Relaxed point defects in GdH2 (Fm-3m)

Each is one defect in a periodic cell, named by the atoms that it adds and removes. Nearby atoms may have rearranged, and its site needn't be the most stable one. Unless it was free, the lattice is the bulk crystal's, which may come from another functional.

One interstitial B atom (BGd26H52), relaxed in r2SCAN with the lattice free:
79
Lattice="-5.3086 -7.9542 -2.6281 -2.6281 5.3086 -7.9542 7.9542 -2.6281 -5.3086" pbc="T T T"
H 1.348 -3.963 -14.569
Gd 0.018 -2.644 -13.255
Gd 2.778 0.016 -13.272
H 1.37 -1.332 -11.957
H 1.346 -6.6 -11.925
H -3.985 -3.951 -11.893
H -1.304 -3.963 -11.914
H 1.331 -3.966 -11.925
H 3.917 -1.385 -11.859
H -1.311 -1.32 -11.936
H 1.354 1.345 -11.932
H 3.916 1.434 -11.861
Gd 5.318 0.028 -10.719
Gd 0.021 -5.293 -10.593
Gd 2.642 -2.661 -10.583
Gd -2.633 -2.639 -10.595
Gd 0.05 -0.021 -10.641
Gd 2.644 2.692 -10.58
H -4.034 1.241 -9.369
H -1.222 1.237 -9.36
H -1.224 4.056 -9.363
H -1.313 -6.619 -9.285
H 1.33 -6.633 -9.267
H -3.948 -3.956 -9.256
H -1.33 -3.977 -9.271
H 1.324 -3.978 -9.265
H 3.984 -3.972 -9.278
H -3.963 -1.32 -9.28
H -1.298 -1.319 -9.287
H 1.337 -1.319 -9.272
H 3.97 -1.287 -9.311
H 1.339 1.326 -9.29
H 3.975 1.35 -9.274
H -6.535 -3.897 -9.172
Gd 2.652 -5.281 -7.951
Gd 0.01 -2.651 -7.962
Gd 5.281 -2.602 -7.991
Gd 2.658 0.011 -7.959
Gd -2.623 0.104 -7.951
B -2.63 2.649 -7.956
Gd -2.637 5.195 -7.962
Gd 0.003 -7.941 -7.933
Gd -2.639 -5.311 -7.944
Gd -5.254 -2.624 -7.914
Gd -0.085 2.655 -7.949
H 6.623 -1.297 -6.66
H 1.311 -9.273 -6.608
H -3.971 -6.62 -6.618
H -1.311 -6.614 -6.63
H 1.343 -6.615 -6.624
H 3.961 -6.636 -6.64
H -3.96 -3.985 -6.615
H -1.317 -3.959 -6.629
H 1.326 -3.973 -6.611
H 3.983 -3.957 -6.643
H -3.938 -1.304 -6.603
H -1.302 -1.341 -6.608
H 1.339 -1.33 -6.637
H 3.982 -1.308 -6.631
H 1.338 1.319 -6.624
H -1.217 1.246 -6.548
Gd -2.629 -7.932 -5.312
Gd -5.301 -5.308 -5.296
Gd -0.008 -5.299 -5.303
Gd -2.641 -2.656 -5.291
Gd 2.663 -2.649 -5.308
Gd 0.04 -0.036 -5.276
H -4.003 -6.66 -3.984
H -1.318 -6.626 -3.97
H -3.981 -3.979 -3.972
H -1.333 -3.992 -3.971
H 1.347 -3.988 -3.993
H 1.351 -1.351 -3.956
H -1.326 -1.326 -3.972
H 3.985 -1.32 -3.995
H -1.307 1.316 -3.987
Gd -2.687 -5.34 -2.673
Gd 0.003 -2.666 -2.548
H -1.415 -1.256 -1.41
